Relaxed surfaces of AlMgY2 (Fm-3m)

Miller indices refer to the conventional cell with roughly a = 7.4 Å. A slab's termination, or an adsorbate's site, needn't be the most stable one. Unless it was free, the lattice is the bulk crystal's, which may come from another functional.

A (110) slab with Mg4Y4 beyond the crystal's formula (3 Al, 7 Mg and 10 Y atoms), relaxed in r2SCAN:
20
Lattice="5.2106 0 0 0 7.369 0 0 0 25.7213" pbc="T T F"
Mg 0 3.684 7.26
Mg 0 0 7.476
Y 2.605 1.908 7.79
Y 2.605 5.461 7.79
Y 0 1.893 10.192
Y 0 5.476 10.192
Mg 2.605 0 10.274
Al 2.605 3.684 10.35
Al 0 0 12.861
Y 2.605 1.844 12.861
Mg 0 3.684 12.861
Y 2.605 5.525 12.861
Mg 2.605 0 15.447
Al 2.605 3.684 15.371
Y 0 1.893 15.529
Y 0 5.476 15.529
Y 2.605 1.908 17.931
Y 2.605 5.461 17.931
Mg 0 0 18.245
Mg 0 3.684 18.462

A (110) slab with Mg4Y4 beyond the crystal's formula (6 Al, 10 Mg and 16 Y atoms), relaxed in r2SCAN:
32
Lattice="7.369 0 0 0 10.4213 0 0 0 23.116" pbc="T T F"
Mg 3.684 5.219 7.328
Mg 3.684 10.397 7.287
Mg 0 5.197 7.406
Y 1.871 2.476 7.65
Y 5.498 2.476 7.65
Y 1.845 7.928 7.763
Y 5.524 7.928 7.763
Al 0 0.012 7.882
Mg 0 2.566 10.161
Y 1.861 5.206 10.155
Y 5.508 5.206 10.155
Al 3.684 2.62 10.268
Y 1.916 10.407 10.328
Y 5.452 10.407 10.328
Mg 0 7.818 10.362
Al 3.684 7.778 10.391
Al 0 5.248 12.725
Y 1.768 2.62 12.788
Y 5.601 2.62 12.788
Mg 3.684 5.209 12.754
Al 0 10.407 12.848
Mg 3.684 0.039 12.954
Y 1.823 7.821 12.961
Y 5.546 7.821 12.961
Al 3.684 2.593 15.234
Y 1.839 5.099 15.353
Y 5.53 5.099 15.353
Y 1.813 0.13 15.466
Y 5.556 0.13 15.466
Mg 3.684 7.83 15.71
Mg 0 2.63 15.829
Mg 0 7.807 15.787

A (110) slab (5 Al, 5 Mg and 10 Y atoms), relaxed in r2SCAN:
20
Lattice="5.2106 0 0 0 7.369 0 0 0 25.7213" pbc="T T F"
Mg 0 3.684 7.396
Y 2.605 1.832 7.666
Y 2.605 5.537 7.666
Al 0 0 7.805
Mg 2.605 0 10.25
Y 0 1.898 10.256
Al 2.605 3.684 10.267
Y 0 5.471 10.256
Al 0 0 12.861
Y 2.605 1.851 12.861
Mg 0 3.684 12.861
Y 2.605 5.518 12.861
Mg 2.605 0 15.471
Y 0 1.898 15.465
Al 2.605 3.684 15.454
Y 0 5.471 15.465
Al 0 0 17.916
Y 2.605 1.832 18.055
Y 2.605 5.537 18.055
Mg 0 3.684 18.325

A (110) slab with Al4Y4 beyond the crystal's formula (10 Al, 6 Mg and 16 Y atoms), relaxed in r2SCAN:
32
Lattice="7.369 0 0 0 10.4213 0 0 0 23.116" pbc="T T F"
Mg 3.684 0.102 7.468
Y 1.859 7.762 7.523
Y 5.51 7.762 7.523
Y 1.869 2.836 7.615
Y 5.5 2.836 7.615
Al 0 0.104 7.803
Al 3.684 5.345 7.848
Al 0 5.32 7.884
Mg 0 7.803 10.056
Al 3.684 7.774 10.119
Mg 0 2.552 10.171
Al 3.684 2.585 10.278
Y 1.893 10.41 10.271
Y 5.476 10.41 10.271
Y 1.856 5.187 10.416
Y 5.513 5.187 10.416
Y 1.828 7.84 12.7
Y 5.541 7.84 12.7
Al 0 0.02 12.838
Y 1.792 2.616 12.845
Y 5.577 2.616 12.845
Mg 3.684 0.053 12.945
Al 0 5.252 12.997
Mg 3.684 5.224 13.06
Al 3.684 7.707 15.232
Al 3.684 2.501 15.313
Al 0 7.682 15.268
Y 1.815 10.191 15.501
Y 5.554 10.191 15.501
Mg 0 2.504 15.648
Y 1.826 5.264 15.593
Y 5.543 5.264 15.593

A (110) slab with Mg2Y6 beyond the crystal's formula (6 Al, 8 Mg and 18 Y atoms), relaxed in r2SCAN:
32
Lattice="5.2106 0 0 0 14.7379 0 0 0 23.116" pbc="T T F"
Y 0 0.042 6.942
Mg 0 11.075 7.257
Mg 0 3.669 7.375
Y 2.605 5.587 7.688
Al 0 7.332 7.719
Y 2.605 9.139 7.67
Y 2.605 1.915 7.848
Y 2.605 12.813 7.792
Y 0 12.882 10.107
Y 0 1.838 10.219
Y 0 9.27 10.186
Y 0 5.49 10.277
Mg 2.605 14.724 10.26
Al 2.605 3.748 10.372
Mg 2.605 7.364 10.35
Al 2.605 11.008 10.354
Al 0 14.675 12.744
Al 0 7.414 12.762
Mg 0 11.059 12.766
Y 2.605 12.932 12.839
Y 2.605 1.846 12.897
Mg 0 3.698 12.856
Y 2.605 9.153 12.93
Y 2.605 5.54 13.009
Y 0 1.769 15.268
Y 0 5.609 15.323
Y 0 9.283 15.446
Al 2.605 11.09 15.396
Y 0 12.835 15.428
Mg 2.605 0.015 15.741
Mg 2.605 7.347 15.858
Y 2.605 3.643 16.174

A (110) slab with AlMg3 beyond the crystal's formula (8 Al, 10 Mg and 14 Y atoms), relaxed in r2SCAN:
32
Lattice="5.2106 0 0 0 14.7379 0 0 0 23.116" pbc="T T F"
Mg 0 3.584 7.425
Mg 0 11.375 7.409
Y 2.605 5.574 7.54
Y 2.605 1.701 7.726
Al 0 7.438 7.741
Y 2.605 9.348 7.748
Mg 2.605 12.852 7.784
Al 0 14.697 7.863
Al 2.605 3.705 10.179
Y 0 5.464 10.154
Mg 2.605 7.353 10.18
Mg 2.605 14.623 10.249
Y 0 1.864 10.339
Y 0 9.306 10.258
Y 0 12.872 10.337
Al 2.605 11.143 10.377
Al 0 7.28 12.739
Y 2.605 1.82 12.777
Y 2.605 5.55 12.779
Mg 0 3.799 12.867
Y 2.605 9.117 12.858
Mg 0 11.069 12.936
Al 0 14.717 12.937
Y 2.605 12.958 12.962
Al 2.605 3.725 15.253
Mg 0 5.57 15.332
Y 0 1.984 15.39
Y 0 9.074 15.368
Al 2.605 10.984 15.375
Y 0 12.848 15.576
Mg 2.605 0.101 15.691
Mg 2.605 7.047 15.707

A (110) slab with Al2Y6 beyond the crystal's formula (8 Al, 6 Mg and 18 Y atoms), relaxed in r2SCAN:
32
Lattice="7.369 0 0 0 10.4213 0 0 0 23.116" pbc="T T F"
Y 3.684 5.229 6.999
Mg 3.684 10.41 7.32
Al 0 5.206 7.645
Y 1.834 2.539 7.696
Y 5.535 2.539 7.696
Y 1.811 7.885 7.748
Y 5.558 7.885 7.748
Al 0 0.014 7.834
Mg 0 2.57 10.24
Y 1.869 5.21 10.199
Y 5.5 5.21 10.199
Al 3.684 2.635 10.29
Mg 0 7.843 10.346
Al 3.684 7.784 10.328
Y 1.914 10.419 10.281
Y 5.455 10.419 10.281
Y 1.771 2.608 12.835
Y 5.598 2.608 12.835
Al 0 5.242 12.788
Mg 3.684 5.184 12.77
Al 0 10.391 12.826
Mg 3.684 0.036 12.876
Y 1.816 7.816 12.917
Y 5.553 7.816 12.917
Al 3.684 2.592 15.282
Y 1.851 0.066 15.42
Y 5.518 0.066 15.42
Y 1.873 5.142 15.368
Y 5.496 5.142 15.368
Al 3.684 7.821 15.471
Mg 0 2.617 15.796
Y 0 7.798 16.117

A (110) slab with Al2Y6 beyond the crystal's formula (8 Al, 6 Mg and 18 Y atoms), relaxed in r2SCAN:
32
Lattice="5.2106 0 0 0 14.7379 0 0 0 23.116" pbc="T T F"
Y 0 11.347 6.967
Mg 0 3.677 7.294
Y 2.605 1.76 7.63
Y 2.605 5.543 7.669
Al 0 7.442 7.717
Y 2.605 9.252 7.712
Al 0 14.56 7.713
Y 2.605 12.902 7.918
Y 0 1.857 10.136
Y 0 5.517 10.202
Mg 2.605 7.427 10.243
Y 0 9.33 10.208
Al 2.605 3.616 10.282
Y 0 12.846 10.344
Mg 2.605 0.065 10.389
Al 2.605 11.025 10.395
Mg 0 3.619 12.727
Al 0 7.397 12.721
Al 0 0.068 12.834
Y 2.605 5.577 12.772
Y 2.605 9.092 12.908
Mg 0 10.996 12.873
Y 2.605 12.906 12.914
Y 2.605 1.827 12.98
Y 0 5.52 15.198
Al 2.605 3.862 15.403
Y 0 9.171 15.404
Al 2.605 10.98 15.399
Y 0 12.88 15.447
Y 0 1.924 15.486
Mg 2.605 0.007 15.822
Y 2.605 7.075 16.149

A (110) slab with Mg2Y6 beyond the crystal's formula (3 Al, 5 Mg and 12 Y atoms), relaxed in r2SCAN:
20
Lattice="5.2106 0 0 0 7.369 0 0 0 25.7213" pbc="T T F"
Y 0 0 6.934
Mg 0 3.684 7.249
Y 2.605 1.891 7.831
Y 2.605 5.478 7.831
Y 0 1.864 10.148
Y 0 5.504 10.148
Mg 2.605 0 10.274
Al 2.605 3.684 10.375
Al 0 0 12.861
Y 2.605 1.836 12.861
Mg 0 3.684 12.861
Y 2.605 5.533 12.861
Al 2.605 3.684 15.346
Mg 2.605 0 15.447
Y 0 1.864 15.574
Y 0 5.504 15.574
Y 2.605 1.891 17.89
Y 2.605 5.478 17.89
Mg 0 3.684 18.472
Y 0 0 18.787

A (110) slab with Al4Y4 beyond the crystal's formula (7 Al, 3 Mg and 10 Y atoms), relaxed in r2SCAN:
20
Lattice="5.2106 0 0 0 7.369 0 0 0 25.7213" pbc="T T F"
Y 2.605 1.903 7.574
Y 2.605 5.466 7.574
Al 0 3.684 7.651
Al 0 0 7.814
Mg 2.605 0 10.156
Y 0 1.88 10.283
Al 2.605 3.684 10.298
Y 0 5.489 10.283
Al 0 0 12.861
Y 2.605 1.827 12.861
Mg 0 3.684 12.861
Y 2.605 5.542 12.861
Y 0 1.88 15.438
Al 2.605 3.684 15.423
Y 0 5.489 15.438
Mg 2.605 0 15.565
Al 0 0 17.907
Y 2.605 1.903 18.147
Al 0 3.684 18.071
Y 2.605 5.466 18.147

A (110) slab with Al4Y10 beyond the crystal's formula (10 Al, 6 Mg and 22 Y atoms), relaxed in r2SCAN:
38
Lattice="7.369 0 0 0 10.4213 0 0 0 30.9319" pbc="T T F"
Y 7.083 2.605 9.67
Al 3.837 2.605 10.32
Y 1.824 5.274 10.301
Y 5.595 5.44 10.328
Y 5.595 10.192 10.328
Y 1.824 10.358 10.301
Al 3.643 7.816 10.518
Y 1.795 2.605 12.781
Y 1.719 7.816 12.84
Al 7.362 0.027 12.866
Y 5.57 2.605 12.85
Al 7.362 5.184 12.866
Mg 3.694 5.258 12.856
Y 5.616 7.816 12.887
Mg 3.694 10.374 12.856
Y 1.833 0.008 15.451
Y 5.536 0.008 15.481
Mg 0 2.605 15.466
Al 3.684 2.605 15.466
Y 1.833 5.203 15.451
Y 5.536 5.203 15.481
Mg 0 7.816 15.466
Al 3.684 7.816 15.466
Y 1.753 7.816 18.044
Al 0.007 0.027 18.066
Y 1.799 2.605 18.082
Al 0.007 5.184 18.066
Mg 3.675 5.258 18.076
Y 5.65 7.816 18.092
Mg 3.675 10.374 18.076
Y 5.574 2.605 18.15
Al 3.726 7.816 20.414
Al 3.532 2.605 20.612
Y 5.545 5.274 20.631
Y 1.774 5.44 20.603
Y 1.774 10.192 20.603
Y 5.545 10.358 20.631
Y 0.286 2.605 21.262

A (110) slab with AlMg3 beyond the crystal's formula (5 Al, 7 Mg and 8 Y atoms), relaxed in r2SCAN:
20
Lattice="5.2106 0 0 0 7.369 0 0 0 25.7213" pbc="T T F"
Mg 0 3.956 7.374
Mg 2.605 5.473 7.739
Y 2.605 1.881 7.784
Al 0 7.345 7.83
Y 0 1.907 10.224
Y 0 5.484 10.247
Mg 2.605 7.273 10.212
Al 2.605 3.771 10.31
Y 2.605 1.824 12.813
Al 0 0 12.861
Mg 0 3.684 12.861
Y 2.605 5.545 12.908
Al 2.605 3.598 15.411
Mg 2.605 0.096 15.509
Y 0 1.885 15.474
Y 0 5.462 15.498
Al 0 0.024 17.891
Y 2.605 5.488 17.937
Mg 2.605 1.895 17.982
Mg 0 3.413 18.347
